Relaxed surfaces of Rb3VSe4 (Pnma)

Miller indices refer to the conventional cell with roughly a = 9.8 Å, b = 11.2 Å, c = 9.7 Å. A slab's termination, or an adsorbate's site, needn't be the most stable one. Unless it was free, the lattice is the bulk crystal's, which may come from another functional.

A (011) slab (24 Rb, 32 Se and 8 V atoms), relaxed in r2SCAN+rVV10:
64
Lattice="9.7286 0 0 0 14.8248 0 0 0 30.0685" pbc="T T F"
Se 1.552 2.348 8.081
Se 3.312 9.761 8.081
Se 4.827 3.789 9.136
Rb 8.421 3.942 9.144
Se 0.038 11.202 9.136
Rb 6.172 11.355 9.144
Rb 5.093 0.355 9.529
Rb 9.5 7.768 9.529
V 2.699 3.247 9.788
V 2.165 10.659 9.788
Rb 4.271 7.063 10.018
Rb 0.593 14.476 10.018
Se 1.612 5.074 10.634
Se 3.252 12.487 10.634
Se 7.74 1.563 11.238
Se 6.853 8.976 11.238
Se 2.82 1.7 11.474
Se 2.044 9.112 11.474
Se 8.098 5.689 12.324
Se 6.495 13.101 12.324
Rb 5.316 3.664 12.604
Rb 9.276 11.077 12.604
V 7.613 0.124 13.002
V 6.98 7.537 13.002
Rb 0.383 3.083 13.292
Rb 4.482 10.496 13.292
Se 4.872 6.969 13.664
Se 9.721 14.381 13.664
Rb 1.402 6.841 13.865
Rb 3.462 14.253 13.865
Se 6.55 1.153 14.725
Se 8.042 8.565 14.725
Se 3.178 3.173 15.344
Se 1.686 10.586 15.344
Rb 6.267 4.897 16.203
Rb 8.326 12.31 16.203
Se 0.008 4.769 16.405
Se 4.857 12.182 16.405
Rb 9.346 1.243 16.777
Rb 5.247 8.655 16.777
V 2.116 4.202 17.066
V 2.749 11.614 17.066
Rb 4.412 0.662 17.465
Rb 0.452 8.074 17.465
Se 3.233 6.05 17.745
Se 1.631 13.462 17.745
Se 6.909 2.626 18.595
Se 7.684 10.038 18.595
Se 1.989 2.763 18.83
Se 2.875 10.175 18.83
Se 6.477 6.664 19.434
Se 8.116 14.076 19.434
Rb 9.136 4.675 20.051
Rb 5.457 12.087 20.051
V 7.03 1.079 20.28
V 7.563 8.491 20.28
Rb 4.635 3.971 20.54
Rb 0.229 11.383 20.54
Rb 1.307 0.384 20.925
Se 4.902 0.537 20.932
Rb 3.557 7.796 20.925
Se 9.691 7.949 20.932
Se 8.177 1.978 21.988
Se 6.416 9.39 21.988

A (011) slab (24 Rb, 32 Se and 8 V atoms), relaxed in r2SCAN+rVV10:
64
Lattice="9.7286 0 0 0 14.8248 0 0 0 30.6128" pbc="T T F"
Se 7.647 1.321 7.832
Se 6.946 8.733 7.832
Rb 5.549 3.768 8.947
Rb 9.044 11.181 8.947
Se 8.293 5.697 9.406
Se 6.3 13.11 9.406
V 7.551 0.144 9.724
V 7.042 7.556 9.724
Rb 0.19 2.916 9.909
Rb 4.674 10.329 9.909
Se 4.908 6.949 10.376
Se 9.685 14.361 10.376
Rb 1.46 7.011 10.785
Rb 3.404 14.424 10.785
Se 6.589 1.456 11.358
Se 8.003 8.869 11.358
Se 3.142 3.187 11.681
Se 1.722 10.599 11.681
Rb 6.239 4.752 12.695
Rb 8.354 12.164 12.695
Se 9.692 4.672 12.967
Se 4.901 12.084 12.967
Rb 9.213 1.125 13.533
V 2.104 4.115 13.5
Rb 5.38 8.537 13.533
V 2.761 11.527 13.5
Rb 4.578 0.662 14.106
Rb 0.286 8.074 14.106
Se 3.157 5.998 14.212
Se 1.708 13.411 14.212
Se 2.058 2.613 15.203
Se 2.806 10.025 15.203
Se 6.923 2.794 15.41
Se 7.67 10.207 15.41
Se 6.572 6.821 16.4
Se 8.021 14.234 16.4
Rb 9.442 4.746 16.506
Rb 5.151 12.158 16.506
V 6.968 1.293 17.113
Rb 4.349 4.283 17.08
V 7.625 8.705 17.113
Rb 0.515 11.695 17.08
Se 4.828 0.736 17.646
Se 0.036 8.148 17.646
Rb 1.375 0.656 17.918
Rb 3.49 8.068 17.918
Se 8.006 2.22 18.932
Se 6.586 9.633 18.932
Se 1.725 3.951 19.254
Se 3.139 11.364 19.254
Rb 8.268 5.808 19.828
Rb 6.325 13.221 19.828
Se 4.821 5.871 20.236
Se 0.043 13.284 20.236
Rb 5.055 2.491 20.704
Rb 9.538 9.903 20.704
V 2.687 5.264 20.889
V 2.178 12.676 20.889
Se 1.436 7.123 21.207
Se 3.429 14.535 21.207
Rb 0.684 1.639 21.666
Rb 4.18 9.051 21.666
Se 2.783 4.087 22.781
Se 2.082 11.499 22.781

A (001) slab (24 Rb, 32 Se and 8 V atoms), relaxed in r2SCAN+rVV10:
64
Lattice="9.7286 0 0 0 11.2214 0 0 0 35.3373" pbc="T T F"
Se 6.808 2.805 7.885
Rb 4.62 0.285 8.528
Rb 4.62 5.325 8.528
Rb 8.579 8.416 9.637
Se 4.982 8.416 9.803
Se 1.751 6.519 9.95
Se 1.751 10.313 9.95
V 6.876 2.805 10.14
V 2.826 8.416 10.608
Se 7.938 0.925 10.861
Se 7.938 4.685 10.861
Se 4.705 2.805 10.978
Rb 1.186 2.805 11.122
Rb 5.284 6.058 12.479
Rb 5.284 10.774 12.479
Se 7.715 8.416 12.82
Se 2.883 8.416 12.875
Rb 0.44 6.063 13.243
Rb 0.44 10.769 13.243
Rb 6.246 2.805 14.262
Se 0.012 2.805 14.52
Se 3.204 0.92 14.823
Se 3.204 4.69 14.823
V 7.597 8.416 15.084
V 2.107 2.805 15.453
Se 6.505 6.541 15.755
Se 6.505 10.291 15.755
Se 9.719 8.416 15.934
Rb 3.45 8.416 16.189
Rb 9.261 0.48 17.223
Rb 9.261 5.131 17.223
Se 6.806 2.805 17.619
Se 1.942 2.805 17.718
Rb 4.397 0.48 18.115
Rb 4.397 5.131 18.115
Rb 8.315 8.416 19.148
Se 4.855 8.416 19.403
Se 1.641 6.541 19.583
Se 1.641 10.291 19.583
V 6.972 2.805 19.884
V 2.733 8.416 20.253
Se 8.068 0.92 20.514
Se 8.068 4.69 20.514
Se 4.876 2.805 20.817
Rb 1.382 2.805 21.075
Rb 5.304 6.063 22.095
Rb 5.304 10.769 22.095
Se 2.85 8.416 22.517
Se 7.747 8.416 22.462
Rb 0.419 6.058 22.859
Rb 0.419 10.774 22.859
Rb 6.05 2.805 24.215
Se 9.569 2.805 24.359
Se 3.074 0.925 24.477
Se 3.074 4.685 24.477
V 7.69 8.416 24.729
V 2.012 2.805 25.197
Se 6.616 6.519 25.387
Se 6.616 10.313 25.387
Se 0.118 8.416 25.534
Rb 3.714 8.416 25.701
Rb 9.485 0.285 26.809
Rb 9.485 5.325 26.809
Se 1.944 2.805 27.453

A (010) slab (12 Rb, 16 Se and 4 V atoms), relaxed in r2SCAN+rVV10:
32
Lattice="9.7286 0 0 0 9.6879 0 0 0 26.182" pbc="T T F"
Rb 0.442 1.988 8.037
Rb 5.306 2.856 8.037
Se 1.641 5.236 8.386
Se 6.506 9.296 8.386
V 7.601 0.274 10.247
Se 2.89 2.275 10.246
Se 7.754 2.569 10.246
V 2.737 4.57 10.247
Rb 8.363 5.956 10.219
Rb 3.499 8.575 10.219
Se 4.858 5.428 10.277
Se 9.722 9.104 10.277
Se 1.656 5.254 12.127
Se 6.52 9.278 12.127
Rb 0.433 1.988 12.633
Rb 5.297 2.856 12.633
Rb 4.432 6.832 13.549
Rb 9.296 7.7 13.549
Se 3.209 0.41 14.055
Se 8.073 4.434 14.055
Se 0.006 0.584 15.905
Se 4.871 4.26 15.905
V 6.992 5.118 15.935
Se 1.974 7.119 15.936
Se 6.839 7.413 15.936
V 2.128 9.414 15.935
Rb 6.23 1.113 15.963
Rb 1.366 3.731 15.963
Se 3.223 0.392 17.796
Se 8.087 4.452 17.796
Rb 4.423 6.832 18.145
Rb 9.287 7.7 18.145

A (110) slab (24 Rb, 32 Se and 8 V atoms), relaxed in r2SCAN+rVV10 with the first 28 atoms held:
64
Lattice="9.6879 0 0 0 14.8514 0 0 0 30.5875" pbc="T T F"
Rb 8.774 8.354 12.673
Rb 2.851 5.38 12.809
Se 5.314 10.966 12.816
Se 2.391 8.739 13.117
V 4.655 8.83 13.223
Rb 1.993 12.096 13.424
Rb 7.695 13.395 13.488
V 5.033 1.809 13.69
Se 7.297 1.901 13.795
Rb 6.837 5.259 14.103
Se 4.374 14.525 14.096
Rb 0.914 2.286 14.239
Se 4.154 3.194 15.287
Se 0.47 5.701 15.308
Se 5.314 8.125 15.279
Se 8.997 10.632 15.301
Rb 5.758 11.54 16.349
Rb 1.993 8.567 16.484
Se 9.218 14.152 16.492
Se 2.453 11.926 16.793
V 0.189 12.017 16.898
Rb 2.851 0.431 17.099
Rb 6.837 1.73 17.163
V 9.499 4.996 17.365
Se 7.235 5.087 17.47
Se 0.47 2.86 17.771
Rb 7.695 8.446 17.779
Rb 3.93 5.472 17.914
Se 8.907 4.006 8.094
Se 1.374 13.468 8.375
Rb 1.816 2.078 9.163
Rb 5.927 5.31 9.18
Se 8.843 7.511 9.245
Se 2.389 5.553 9.317
V 0.113 5.476 9.566
Se 7.457 13.635 9.588
Rb 2.238 8.93 9.665
Rb 6.857 10.257 9.745
V 9.656 13.281 10.115
Rb 7.722 1.971 10.526
Rb 4.069 13.9 10.727
Se 0.081 11.176 10.985
Se 4.398 2.48 11.584
Se 5.509 7.482 11.6
Se 9.312 4.759 11.693
Se 0.666 14.799 11.707
Se 4.468 9.067 18.895
Se 5.51 13.878 18.881
Se 0.665 6.344 18.988
Se 9.242 11.346 19.003
Se 4.925 2.65 19.603
Rb 8.913 14.777 19.861
Rb 2.878 11.856 20.062
V 4.812 0.546 20.473
Rb 2.013 3.569 20.843
Rb 7.082 4.896 20.923
Se 2.613 0.191 21
V 4.957 8.35 21.022
Se 3.999 6.315 21.343
Se 7.233 8.273 21.271
Rb 1.083 8.516 21.407
Rb 6.66 11.748 21.425
Se 6.218 0.359 22.213
Se 4.063 9.82 22.494

A (111) slab (24 Rb, 32 Se and 8 V atoms), relaxed in r2SCAN+rVV10 with the first 24 atoms held:
64
Lattice="13.7295 0 0 -6.8936 13.1546 0 0 0 27.4697" pbc="T T F"
Se 11.177 2.628 11.601
Se 7.403 0.273 11.848
Se 6.569 6.746 12.02
Se -4.226 8.977 11.975
Rb 8.01 3.711 12.505
Se 1.975 8.629 12.544
Rb -1.059 10.274 12.527
Rb 1.783 2.578 12.556
Rb -1.755 6.416 12.559
Se -3.108 12.993 12.559
Se 6.4 12.917 12.683
Rb 3.82 5.74 13.664
Rb 3.131 12.23 13.806
Se 0.551 5.053 14.787
Rb 12.062 2.237 14.914
Se 10.059 4.977 14.91
Rb 8.01 7.696 14.942
Se 4.976 9.341 14.926
Rb -5.024 11.554 14.911
Rb 5.835 1.104 14.965
Se 0.382 11.224 15.45
Se -2.553 8.993 15.495
Se 6.442 4.542 15.622
Se 2.668 2.187 15.869
Rb 3.03 2.7 8.498
Se 5.022 0.002 9.006
Se 3.048 8.554 8.979
Se 7.421 8.602 8.963
Rb 5.186 6.038 9.139
Rb -1.075 4.729 9.203
Rb 0.926 11.129 9.175
Rb 8.753 2.138 9.306
Se 0.18 1.48 9.388
Se -0.493 8.076 9.825
Se 3.957 12.58 9.871
Se 9.461 5.654 10.004
Rb -4.979 11.609 9.985
V 1.639 7.649 10.493
Se 1.992 5.369 10.569
V 8.296 7.503 10.721
V 12.322 0.8 10.885
V 5.294 0.776 11.136
Se 5.023 3.045 11.164
Rb 5.146 9.768 11.446
Rb 1.805 8.202 16.024
Se 8.822 1.77 16.306
V 8.55 4.039 16.334
V 1.522 4.015 16.585
V -1.344 10.467 16.748
Se 4.959 12.601 16.901
V 5.312 10.321 16.977
Rb -1.8 6.361 17.485
Se -2.509 12.316 17.465
Se 2.994 5.39 17.598
Se 7.445 9.894 17.644
Se -0.065 3.336 18.082
Rb 5.092 2.678 18.164
Rb 1.19 0.086 18.267
Rb 6.025 6.841 18.294
Rb 1.765 11.932 18.331
Se 8.823 4.813 18.463
Se -0.47 9.368 18.507
Se 3.903 9.416 18.49
Rb 10.814 2.115 18.972

A (210) slab (36 Rb, 48 Se and 12 V atoms), relaxed in r2SCAN+rVV10 with the first 40 atoms held:
96
Lattice="9.6879 0 0 0 24.4607 0 0 0 29.9897" pbc="T T F"
Se 4.374 8.824 12.413
Se 0.47 21.054 12.413
Rb 1.993 3.26 12.538
Rb 2.851 15.49 12.538
Rb 7.695 4.479 12.989
Rb 6.837 16.709 12.989
Se 9.218 11.145 13.114
Se 5.314 23.375 13.114
Se 8.997 1.299 13.887
Se 4.374 5.374 13.908
Se 5.534 13.529 13.887
Se 0.47 17.605 13.908
V 5.033 7.533 14.163
V 9.499 19.764 14.163
Se 7.297 7.589 14.29
Se 7.235 19.819 14.29
Rb 2.851 11.204 14.396
Rb 1.993 23.434 14.396
Rb 0.914 7.823 14.83
Rb 3.93 20.053 14.83
Rb 5.758 1.851 15.16
Rb 8.774 14.081 15.16
Rb 6.837 10.7 15.594
Rb 7.695 22.93 15.594
Se 2.453 2.084 15.699
Se 2.391 14.315 15.699
V 0.189 2.14 15.827
V 4.655 14.37 15.827
Se 9.218 4.299 16.081
Se 4.154 8.374 16.102
Se 5.314 16.529 16.081
Se 0.69 20.605 16.102
Se 0.47 10.758 16.876
Se 4.374 22.989 16.876
Rb 2.851 5.194 17.001
Rb 1.993 17.424 17.001
Rb 6.837 6.414 17.452
Rb 7.695 18.644 17.452
Se 9.218 0.849 17.577
Se 5.314 13.08 17.577
Se 1.074 6.309 8.131
Se 3.77 18.539 8.131
Rb 6.622 2.71 8.528
Rb 7.909 14.941 8.528
Se 8.822 11.611 9.444
Se 5.71 23.841 9.444
Se 7.262 5.907 9.514
Se 7.269 18.137 9.514
Se 0.029 3.186 9.836
V 9.499 5.448 9.768
Se 4.814 15.417 9.836
V 5.033 17.679 9.768
Rb 1.669 9.186 9.949
Rb 3.174 21.417 9.949
Rb 3.898 5.79 10.483
Rb 0.946 18.02 10.483
Rb 8.749 0.051 10.922
Rb 5.782 12.282 10.922
Se 2.452 0.096 11.101
Se 2.392 12.326 11.101
Rb 7.676 8.753 11.19
Rb 6.856 20.983 11.19
V 4.698 0.204 11.325
V 0.146 12.435 11.325
Se 5.315 2.379 11.648
Se 9.217 14.609 11.648
Se 0.597 6.381 11.743
Se 4.247 18.611 11.743
Se 5.44 3.293 18.247
Se 9.091 15.523 18.247
Se 0.471 7.294 18.342
Se 4.373 19.525 18.342
V 9.542 9.469 18.665
V 4.99 21.699 18.665
Rb 2.832 0.92 18.8
Rb 2.012 13.151 18.8
Se 7.296 9.578 18.889
Se 7.236 21.808 18.889
Rb 3.905 9.622 19.068
Rb 0.938 21.852 19.068
Rb 8.742 3.884 19.506
Rb 5.789 16.114 19.506
Rb 6.513 0.487 20.041
Rb 8.018 12.717 20.041
V 4.655 4.225 20.222
Se 4.873 6.487 20.153
V 0.189 16.455 20.222
Se 9.658 18.717 20.153
Se 2.418 3.767 20.476
Se 0.866 10.293 20.546
Se 2.426 15.997 20.476
Se 3.978 22.523 20.546
Rb 1.778 6.963 21.462
Rb 3.065 19.193 21.462
Se 5.918 3.365 21.858
Se 8.614 15.595 21.858

A (101) slab (24 Rb, 32 Se and 8 V atoms), relaxed in r2SCAN+rVV10:
64
Lattice="11.2214 0 0 0 13.7295 0 0 0 30.3039" pbc="T T F"
Rb 8.416 12.051 8.194
Se 8.416 6.916 8.399
Se 6.505 1.848 9.178
Se 10.327 1.848 9.178
Se 6.554 9.728 9.851
Se 10.278 9.728 9.851
V 8.416 8.436 10.036
V 8.416 1.644 10.407
Rb 2.805 3.009 10.367
Rb 6.197 5.245 10.387
Rb 10.635 5.245 10.387
Rb 0.385 12.684 10.407
Rb 5.226 12.684 10.407
Se 2.805 6.349 11.099
Se 2.805 10.596 11.411
Se 8.416 13.314 11.416
Se 8.416 3.21 12.036
Se 8.416 7.376 12.103
Se 2.805 0.466 12.334
Rb 0.454 8.556 12.717
Rb 5.157 8.556 12.717
V 2.805 12.034 13.147
V 2.805 5.476 13.21
Se 0.926 4.218 13.483
Se 4.685 4.218 13.483
Rb 8.416 10.59 13.504
Rb 6.126 1.135 13.603
Rb 10.706 1.135 13.603
Se 0.903 11.741 14.35
Se 4.707 11.741 14.35
Rb 8.416 5.116 14.734
Se 2.805 7.158 14.732
Rb 2.805 1.662 15.57
Se 8.416 13.35 15.571
Se 6.514 8.767 15.954
Se 10.318 8.767 15.954
Rb 0.516 5.643 16.701
Rb 5.095 5.643 16.701
Se 6.537 2.56 16.821
Se 10.295 2.56 16.821
Rb 2.805 9.918 16.8
V 8.416 1.302 17.094
V 8.416 8.474 17.157
Rb 6.065 11.951 17.586
Rb 10.767 11.951 17.586
Se 8.416 6.312 17.97
Se 2.805 13.132 18.201
Se 2.805 3.568 18.268
Se 2.805 7.194 18.888
Se 8.416 9.912 18.893
Se 8.416 0.429 19.205
Rb 0.586 1.533 19.917
Rb 5.025 1.533 19.917
Rb 8.416 3.769 19.937
V 2.805 5.134 19.897
Rb 5.995 7.824 19.897
Rb 10.837 7.824 19.897
V 2.805 12.072 20.268
Se 0.943 10.78 20.453
Se 4.668 10.78 20.453
Se 0.895 4.93 21.126
Se 4.716 4.93 21.126
Se 2.805 13.592 21.905
Rb 2.805 8.456 22.11

A (021) slab (36 Rb, 48 Se and 12 V atoms), relaxed in r2SCAN+rVV10 with the first 64 atoms held:
96
Lattice="9.7286 0 0 0 22.3906 0 0 0 34.1905" pbc="T T F"
V 2.741 22.253 12.335
Se 4.873 10.624 12.586
Rb 1.396 10.43 12.698
Se 3.215 6.495 12.805
Rb 9.279 14.859 12.832
Rb 4.415 14.117 13.262
Se 6.513 16.876 13.277
Se 7.745 20.348 13.438
Se 2.88 20.294 13.469
Se 1.649 1.375 13.631
Rb 9.279 4.134 13.645
Rb 4.415 3.392 14.075
Se 8.079 11.757 14.102
Rb 6.26 7.821 14.209
Se 0.009 7.627 14.322
V 7.605 18.388 14.573
V 2.123 6.866 14.762
Se 9.719 17.628 15.014
Rb 3.468 17.434 15.126
Se 1.649 13.498 15.233
Rb 5.314 21.863 15.26
Se 8.079 1.489 15.704
Rb 0.45 21.12 15.69
Se 1.984 4.907 15.897
Se 6.848 4.961 15.866
Se 3.215 8.379 16.059
Rb 5.314 11.138 16.073
Rb 0.45 10.396 16.503
Se 6.513 18.76 16.53
Rb 8.333 14.825 16.637
Se 4.855 14.631 16.749
V 6.987 3.001 17.001
V 2.741 13.87 17.19
Se 4.873 2.241 17.441
Rb 1.396 2.047 17.553
Rb 9.279 6.476 17.688
Se 3.215 20.502 17.66
Rb 4.415 5.733 18.118
Se 6.513 8.493 18.132
Se 2.88 11.911 18.324
Se 7.745 11.964 18.294
Se 1.649 15.382 18.486
Rb 9.279 18.142 18.501
Rb 4.415 17.399 18.93
Se 8.079 3.373 18.958
Rb 6.26 21.828 19.065
Se 0.009 21.634 19.177
V 7.605 10.005 19.428
V 2.123 20.874 19.617
Se 9.719 9.244 19.869
Rb 3.468 9.05 19.981
Se 1.649 5.115 20.088
Rb 5.314 13.479 20.115
Rb 0.45 12.737 20.545
Se 8.079 15.496 20.559
Se 6.848 18.968 20.721
Se 1.984 18.914 20.752
Rb 5.314 2.755 20.928
Se 3.215 22.386 20.914
Rb 0.45 2.012 21.358
Se 6.513 10.377 21.385
Rb 8.333 6.441 21.492
Se 4.855 6.247 21.604
V 6.987 17.008 21.856
Se 3.361 14.8 8.042
Rb 9.264 12.539 8.894
Rb 4.412 11.715 9.353
Se 0.055 15.964 9.44
Rb 6.162 16.153 9.561
V 2.161 15.206 9.905
Se 1.614 21.873 10.424
Se 8.103 9.891 10.865
Se 1.972 13.217 11.036
Se 6.834 13.345 10.964
Se 3.235 16.692 11.277
Rb 5.197 19.602 11.3
Rb 0.569 18.771 11.543
Se 4.877 0.605 11.929
Rb 8.481 0.713 11.897
V 6.989 11.368 12.144
V 2.739 5.504 22.046
Rb 1.247 16.158 22.294
Se 4.852 16.266 22.262
Rb 9.159 20.491 22.648
Se 6.494 0.179 22.914
Rb 4.532 19.66 22.89
Se 2.895 3.527 23.227
Se 7.757 3.655 23.154
Se 1.625 6.98 23.326
Se 8.115 17.389 23.766
V 7.567 1.665 24.286
Rb 3.566 0.718 24.63
Se 9.673 0.907 24.75
Rb 5.317 5.157 24.838
Rb 0.464 4.332 25.297
Se 6.368 2.071 26.148

A (100) slab (24 Rb, 32 Se and 8 V atoms), relaxed in r2SCAN+rVV10:
64
Lattice="9.6879 0 0 0 11.2214 0 0 0 35.3388" pbc="T T F"
Se 5.924 8.416 7.975
Rb 6.769 0.393 8.447
Rb 6.769 5.217 8.447
Se 0.331 0.916 9.497
Se 0.331 4.695 9.497
Se 2.587 8.416 9.611
Rb 8.959 8.416 9.582
V 4.8 8.416 9.974
V 9.386 2.805 10.579
Se 7.097 2.805 10.738
Se 5.354 6.544 11.174
Se 5.354 10.288 11.174
Rb 3.879 2.805 11.57
Rb 2.024 6.149 12.194
Rb 2.024 10.683 12.194
Se 0.61 2.805 12.69
Se 8.99 8.416 12.852
Rb 7.692 0.48 13.243
Rb 7.692 5.131 13.243
Rb 5.754 8.416 14.18
Se 4.336 0.926 14.459
Se 4.336 4.685 14.459
Se 2.462 8.416 14.766
V 0.204 8.416 14.954
V 5.006 2.805 15.548
Se 7.273 2.805 15.675
Se 9.23 6.538 16.043
Se 9.23 10.294 16.043
Rb 0.916 2.805 16.207
Rb 2.851 6.087 17.221
Rb 2.851 10.745 17.221
Se 4.138 2.805 17.665
Se 5.55 8.416 17.674
Rb 6.837 0.477 18.118
Rb 6.837 5.134 18.118
Rb 8.772 8.416 19.132
Se 0.458 0.927 19.296
Se 0.458 4.684 19.296
Se 2.415 8.416 19.664
V 4.682 8.416 19.791
V 9.484 2.805 20.385
Se 7.226 2.805 20.573
Se 5.352 6.537 20.88
Se 5.352 10.295 20.88
Rb 3.934 2.805 21.158
Rb 1.995 6.091 22.096
Rb 1.995 10.741 22.096
Se 0.698 2.805 22.486
Se 9.078 8.416 22.649
Rb 7.664 0.538 23.145
Rb 7.664 5.073 23.145
Rb 5.809 8.416 23.769
Se 4.334 0.933 24.165
Se 4.334 4.677 24.165
Se 2.591 8.416 24.601
V 0.302 8.416 24.76
V 4.888 2.805 25.365
Se 7.101 2.805 25.728
Rb 0.729 2.805 25.757
Se 9.357 6.527 25.842
Se 9.357 10.305 25.842
Rb 2.918 6.004 26.892
Rb 2.918 10.828 26.892
Se 3.764 2.805 27.364

A (230) slab (48 Rb, 64 Se and 16 V atoms), relaxed in r2SCAN+rVV10 with the first 74 atoms held:
128
Lattice="9.6879 0 0 0 36.8169 0 0 0 32.1972" pbc="T T F"
V 0.189 7.685 12.204
V 4.655 26.094 12.204
Se 4.154 35.535 12.387
Rb 1.993 4.222 12.487
Rb 2.851 22.63 12.487
Rb 7.695 4.362 13.78
Rb 6.837 22.77 13.78
Se 5.534 9.865 13.88
Se 8.997 28.274 13.88
V 9.499 0.899 14.063
Se 7.235 1.009 14.148
V 5.033 19.307 14.063
Se 7.297 19.418 14.148
Se 5.314 13.553 14.344
Se 9.218 31.961 14.344
Se 9.218 7.405 14.36
Se 5.314 25.813 14.36
Rb 3.93 1.475 14.506
Rb 7.695 16.067 14.518
Rb 0.914 19.884 14.506
Rb 6.837 34.475 14.518
Rb 8.774 10.965 14.726
Rb 1.993 14.781 14.714
Rb 5.758 29.373 14.726
Rb 2.851 33.19 14.714
Se 4.374 5.035 14.872
Se 4.374 17.296 14.888
Se 0.47 23.443 14.872
Se 0.47 35.704 14.888
Se 2.391 11.431 15.084
Se 2.453 29.839 15.084
V 4.655 11.541 15.169
V 0.189 29.95 15.169
Se 0.69 2.575 15.352
Se 4.154 20.983 15.352
Rb 2.851 8.078 15.452
Rb 1.993 26.486 15.452
Rb 6.837 8.218 16.745
Rb 7.695 26.626 16.745
Se 8.997 13.721 16.845
Se 5.534 32.13 16.845
V 5.033 4.755 17.028
V 9.499 23.163 17.028
Se 7.297 4.865 17.113
Se 7.235 23.274 17.113
Se 5.314 11.261 17.325
Se 9.218 17.409 17.31
Se 9.218 29.669 17.325
Se 5.314 35.817 17.31
Rb 7.695 1.514 17.483
Rb 0.914 5.331 17.471
Rb 6.837 19.923 17.483
Rb 3.93 23.74 17.471
Rb 1.993 0.229 17.68
Rb 5.758 14.821 17.691
Rb 2.851 18.638 17.68
Rb 8.774 33.229 17.691
Se 0.47 8.891 17.838
Se 4.374 27.3 17.838
Se 4.374 2.743 17.853
Se 0.47 21.152 17.853
Se 2.453 15.287 18.049
Se 2.391 33.695 18.049
V 0.189 15.397 18.134
V 4.655 33.806 18.134
Se 4.154 6.431 18.317
Se 0.69 24.839 18.317
Rb 1.993 11.934 18.417
Rb 2.851 30.342 18.417
Rb 7.695 12.074 19.71
Rb 6.837 30.483 19.71
Se 8.997 35.986 19.811
V 9.499 8.611 19.993
V 5.033 27.019 19.993
Se 5.494 1.94 8.101
Se 5.264 5.625 8.573
Rb 8.323 3.622 8.821
Rb 2.042 6.742 8.805
Se 2.242 3.443 9.096
V 4.52 3.61 9.293
Rb 2.97 0.062 9.434
Se 3.236 33.144 9.735
Se 6.923 33.939 10.392
Rb 6.796 0.45 10.901
Se 9.013 6.014 10.926
Se 5.466 24.316 11.044
V 4.833 33.643 11.259
Se 5.641 27.992 11.416
Rb 7.752 30.688 11.431
Se 5.159 3.374 11.495
Se 9.241 9.713 11.453
Rb 2.72 29.683 11.583
Rb 8.47 25.886 11.74
Rb 0.654 34.437 11.737
Rb 5.82 6.93 11.779
Rb 2.878 10.811 11.803
Se 0.448 1.114 11.875
Se 4.214 19.557 12.008
Se 2.376 26.172 12.03
Se 2.488 7.563 12.068
Se 5.018 31.913 12.721
Se 0.174 2.792 19.476
Se 7.331 27.141 20.13
Se 7.22 8.533 20.167
Se 9.058 15.147 20.189
Se 5.292 33.59 20.322
Rb 7.722 23.893 20.395
Rb 0.976 27.774 20.418
Rb 5.498 0.268 20.46
Rb 3.626 8.818 20.457
Rb 7.564 5.022 20.614
Se 4.398 24.992 20.744
Se 0.315 31.33 20.702
Rb 2.908 4.016 20.766
Se 0.797 6.713 20.781
V 9.677 1.062 20.939
Se 0.623 10.388 21.153
Se 4.169 28.691 21.271
Rb 1.952 34.254 21.296
Se 2.079 0.765 21.806
Se 8.08 1.561 22.462
Rb 7.814 34.642 22.763
V 9.364 31.094 22.904
Se 7.086 31.261 23.101
Rb 6.885 27.962 23.393
Rb 3.479 31.082 23.377
Se 0.42 29.079 23.624
Se 0.65 32.765 24.096

A (120) slab (36 Rb, 48 Se and 12 V atoms), relaxed in r2SCAN+rVV10 with the first 54 atoms held:
96
Lattice="9.6879 0 0 0 22.4611 0 0 0 32.9554" pbc="T T F"
Rb 7.695 17.479 12.65
Se 4.154 0.001 12.828
Se 5.534 11.248 12.837
Se 5.314 14.964 12.81
Se 4.374 18.746 12.855
Rb 1.993 16.231 13.015
Rb 7.695 5.779 13.464
Rb 8.774 12.449 13.53
Se 9.218 8.872 13.637
Se 2.391 12.958 13.824
V 4.655 13.079 13.893
V 9.499 2.384 14.202
Se 7.235 2.504 14.271
Se 4.374 6.591 14.458
Rb 3.93 3.014 14.565
Rb 2.851 9.683 14.631
Rb 6.837 21.693 15.08
Se 9.218 19.178 15.24
Se 0.47 0.499 15.285
Se 0.69 4.215 15.258
Se 8.997 15.461 15.267
Rb 2.851 20.445 15.445
Rb 6.837 9.993 15.894
Rb 5.758 16.663 15.96
Se 5.314 13.086 16.067
Se 2.453 17.172 16.254
V 0.189 17.293 16.323
V 5.033 6.597 16.632
Se 7.297 6.718 16.702
Se 0.47 10.804 16.888
Rb 0.914 7.227 16.995
Rb 1.993 13.897 17.061
Rb 7.695 3.445 17.51
Se 5.314 0.93 17.671
Se 4.374 4.712 17.715
Se 4.154 8.429 17.688
Se 5.534 19.675 17.697
Rb 1.993 2.197 17.875
Rb 7.695 14.207 18.324
Rb 8.774 20.877 18.39
Se 9.218 17.299 18.497
Se 2.391 21.386 18.684
V 4.655 21.506 18.754
V 9.499 10.811 19.062
Se 7.235 10.932 19.132
Se 4.374 15.018 19.318
Rb 3.93 11.441 19.425
Rb 2.851 18.111 19.491
Rb 6.837 7.659 19.941
Se 8.997 1.428 20.128
Se 9.218 5.144 20.101
Se 0.47 8.926 20.145
Se 0.69 12.642 20.118
Rb 2.851 6.411 20.305
Se 5.549 2.89 8.075
Se 5.36 6.603 8.176
Rb 2.137 7.771 8.205
Rb 8.375 4.679 8.4
Se 2.29 4.535 8.822
V 4.57 4.676 9.07
Se 3.989 20.58 9.705
Rb 3.018 1.366 9.825
Se 9.093 7.204 10.365
Se 9.361 10.915 10.484
Rb 2.981 12.019 10.648
Rb 6.816 1.584 11.041
Rb 5.907 8.167 11.21
Se 5.128 4.593 11.307
Se 2.565 8.808 11.388
V 0.278 8.988 11.479
Se 7.267 20.702 11.589
V 4.967 20.615 11.708
Se 0.454 2.336 12.012
Rb 1.93 5.496 12.138
Rb 0.924 21.293 12.246
Rb 5.767 2.597 20.709
Rb 6.774 18.394 20.817
Se 5.298 21.554 20.944
V 0.123 3.275 21.247
Se 2.423 3.188 21.366
V 5.122 14.902 21.477
Se 7.409 15.082 21.568
Se 0.284 19.297 21.648
Rb 1.063 15.723 21.746
Rb 1.972 22.306 21.914
Rb 7.825 11.871 22.308
Se 4.517 12.975 22.472
Se 4.249 16.687 22.591
Rb 7.862 0.063 23.131
Se 8.833 3.31 23.25
V 9.414 19.214 23.886
Se 7.134 19.355 24.134
Rb 3.531 19.211 24.556
Rb 6.981 16.119 24.75
Se 0.516 17.287 24.78
Se 0.705 21 24.881
